Relaxed crystal structures

Ir2Si (Fm-3m), relaxed in r2SCAN:
{"group": "Fm-3m", "cell": {"a": 5.61}, "sites": [["Ir", "8c", 0.25, 0.25, 0.25], ["Si", "4a", 0, 0, 0]]}

BaIr2 (P4132), relaxed in r2SCAN:
{"group": "P4_132", "cell": {"a": 6.745}, "sites": [["Ba", "4a", 0.375, 0.375, 0.375], ["Ir", "8c", 0.0977, 0.0977, 0.0977]]}

Ir2Ga (P2/m), relaxed in r2SCAN:
{"group": "P2/m", "cell": {"a": 4.626, "b": 2.804, "c": 6.572, "beta": 98.6}, "sites": [["Ga", "2m", 0.7258, 0, 0.3223], ["Ir", "1a", 0, 0, 0], ["Ir", "1e", 0.5, 0.5, 0], ["Ir", "2n", 0.2331, 0.5, 0.3455]]}

Ir2Ga (C2/m), relaxed in r2SCAN:
{"group": "C2/m", "cell": {"a": 13.358, "b": 2.805, "c": 4.661, "beta": 104.13}, "sites": [["Ga", "4i", 0.0916, 0, 0.8048], ["Ir", "4i", 0.5738, 0, 0.3024], ["Ir", "4i", 0.2466, 0, 0.2589]]}

Ir2Ga (P2/m), relaxed in r2SCAN:
{"group": "P2/m", "cell": {"a": 4.575, "b": 2.817, "c": 13.29, "beta": 99.16}, "sites": [["Ga", "1a", 0, 0, 0], ["Ga", "1c", 0, 0, 0.5], ["Ga", "2m", 0.4346, 0, 0.3301], ["Ir", "1e", 0.5, 0.5, 0], ["Ir", "1h", 0.5, 0.5, 0.5], ["Ir", "2m", 0.6925, 0, 0.1744], ["Ir", "2n", 0.1832, 0.5, 0.16], ["Ir", "2n", 0.9609, 0.5, 0.3412]]}

Ir2Ga (Pm), relaxed in r2SCAN:
{"group": "Pm", "cell": {"a": 4.592, "b": 2.817, "c": 19.835, "beta": 99.06}, "sites": [["Ga", "1a", 0, 0, 0], ["Ga", "1a", 0.4563, 0, 0.2167], ["Ga", "1a", 1.0142, 0, 0.3302], ["Ga", "1a", 0.5742, 0, 0.4427], ["Ga", "1a", 0.0337, 0, 0.6576], ["Ga", "1a", 0.61, 0, 0.7775], ["Ir", "1a", 0.7201, 0, 0.1113], ["Ir", "1a", 0.3071, 0, 0.5508], ["Ir", "1a", 0.3407, 0, 0.8778], ["Ir", "1b", 0.4952, 0.5, -0.0057], ["Ir", "1b", 0.2161, 0.5, 0.1059], ["Ir", "1b", 0.9775, 0.5, 0.2237], ["Ir", "1b", 0.5154, 0.5, 0.3299], ["Ir", "1b", 0.0602, 0.5, 0.4367], ["Ir", "1b", 0.8057, 0.5, 0.5515], ["Ir", "1b", 0.5399, 0.5, 0.6656], ["Ir", "1b", 0.0804, 0.5, 0.767], ["Ir", "1b", 0.8574, 0.5, 0.8915]]}

Ir2Al (P2/m), relaxed in r2SCAN:
{"group": "P2/m", "cell": {"a": 4.533, "b": 2.812, "c": 13.22, "beta": 99.05}, "sites": [["Al", "1a", 0, 0, 0], ["Al", "1c", 0, 0, 0.5], ["Al", "2m", 0.435, 0, 0.3315], ["Ir", "1e", 0.5, 0.5, 0], ["Ir", "1h", 0.5, 0.5, 0.5], ["Ir", "2m", 0.7004, 0, 0.173], ["Ir", "2n", 0.193, 0.5, 0.1626], ["Ir", "2n", 0.9546, 0.5, 0.3414]]}

Ir2Ga (Pbam), relaxed in r2SCAN:
{"group": "Pbam", "cell": {"a": 4.627, "b": 12.994, "c": 2.804}, "sites": [["Ga", "4g", 0.6523, 0.1611, 0], ["Ir", "2a", 0, 0, 0], ["Ir", "2d", 0, 0.5, 0.5], ["Ir", "4h", 0.1634, 0.173, 0.5]]}

Ir2Ga (Pmma), relaxed in r2SCAN:
{"group": "Pmma", "cell": {"a": 26.232, "b": 2.818, "c": 4.574}, "sites": [["Ga", "2a", 0, 0, 0], ["Ga", "4i", 0.1649, 0, 0.2808], ["Ga", "2e", 0.25, 0, 0.7652], ["Ir", "2d", 0, 0.5, 0.5], ["Ir", "4i", 0.0873, 0, 0.6121], ["Ir", "4j", 0.0801, 0.5, 0.1085], ["Ir", "4j", 0.1707, 0.5, 0.8013], ["Ir", "2f", 0.25, 0.5, 0.2773]]}
